Relaxed crystal structures

CsNaH2S2 (I4/m), relaxed in r2SCAN:
{"group": "I4/m", "cell": {"a": 8.155, "c": 8.451}, "sites": [["Cs", "4e", 0, 0, 0.2404], ["Na", "4d", 0, 0.5, 0.25], ["H", "8h", 0.2613, 0.2987, 0], ["S", "8h", 0.1578, 0.6526, 0]]}

KH3Se2 (Cm), relaxed in r2SCAN:
{"group": "Cm", "cell": {"a": 9.218, "b": 5.18, "c": 5.886, "beta": 89.37}, "sites": [["K", "2a", 0, 0, 0], ["Se", "2a", 0.2969, 0, 0.3335], ["Se", "2a", 0.6732, 0, 0.783], ["H", "4b", 0.2655, 0.2055, 0.5093], ["H", "2a", 0.5617, 0, 0.607]]}

AgHS (R3m), relaxed in r2SCAN:
{"group": "R3m", "cell": {"a": 4.37, "c": 9.427}, "sites": [["Ag", "3a", 0, 0, 0.616], ["S", "3a", 0, 0, -0.0306], ["H", "3a", 0, 0, 0.1126]]}

LiAg2H3S3 (Cm), relaxed in r2SCAN:
{"group": "Cm", "cell": {"a": 7.094, "b": 13.018, "c": 4.464, "beta": 132.56}, "sites": [["Li", "2a", 0.027, 0, 0.08], ["Ag", "4b", 1.1786, 0.3256, 1.4433], ["S", "2a", 0.5069, 0, 1.4328], ["S", "4b", 1.0125, 0.1528, 0.3991], ["H", "2a", 0.5491, 0, 0.7757], ["H", "4b", 1.2165, 0.1269, 0.7885]]}

NaAgH2S2 (P3m1), relaxed in r2SCAN:
{"group": "P3m1", "cell": {"a": 4.497, "c": 6.525}, "sites": [["Na", "1c", "2/3", "1/3", 0.25], ["Ag", "1b", "1/3", "2/3", 0.8975], ["S", "1a", 0, 0, -0.1256], ["S", "1b", "1/3", "2/3", 0.3455], ["H", "1a", 0, 0, 0.6678], ["H", "1b", "1/3", "2/3", 0.5533]]}

KBaPdH3 (P63/mmc), relaxed in PBE:
{"group": "P6_3/mmc", "cell": {"a": 6.415, "c": 6.378}, "sites": [["K", "2a", 0, 0, 0], ["Ba", "2c", "1/3", "2/3", 0.25], ["Pd", "2d", "1/3", "2/3", 0.75], ["H", "6h", 0.8203, 0.6406, 0.25]]}

SrAsH (R3m), relaxed in r2SCAN:
{"group": "R3m", "cell": {"a": 4.764, "c": 10.236}, "sites": [["Sr", "3a", 0, 0, 0.508], ["As", "3a", 0, 0, 0.0073], ["H", "3a", 0, 0, 0.1577]]}

BeAsH (R3m), relaxed in PBE:
{"group": "R3m", "cell": {"a": 3.85, "c": 12.682}, "sites": [["Be", "3a", 0, 0, 0.64], ["As", "3a", 0, 0, -0.018], ["H", "3a", 0, 0, 0.1033]]}

MgAsH (Ama2), relaxed in r2SCAN:
{"group": "Ama2", "cell": {"a": 6.673, "b": 5.884, "c": 5.882}, "sites": [["Mg", "4a", 0, 0, 0], ["As", "4b", 0.25, 0.2316, 0.271], ["H", "4b", 0.25, 0.0503, 0.4549]]}

LiHSe (R3m), relaxed in PBE:
{"group": "R3m", "cell": {"a": 4.419, "c": 10.872}, "sites": [["Li", "3a", 0, 0, 0.515], ["Se", "3a", 0, 0, 0.1674], ["H", "3a", 0, 0, 0.0308]]}

NaHTe (R3m), relaxed in r2SCAN:
{"group": "R3m", "cell": {"a": 4.989, "c": 10.167}, "sites": [["Na", "3a", 0, 0, 0.509], ["Te", "3a", 0, 0, -0.0027], ["H", "3a", 0, 0, 0.1613]]}
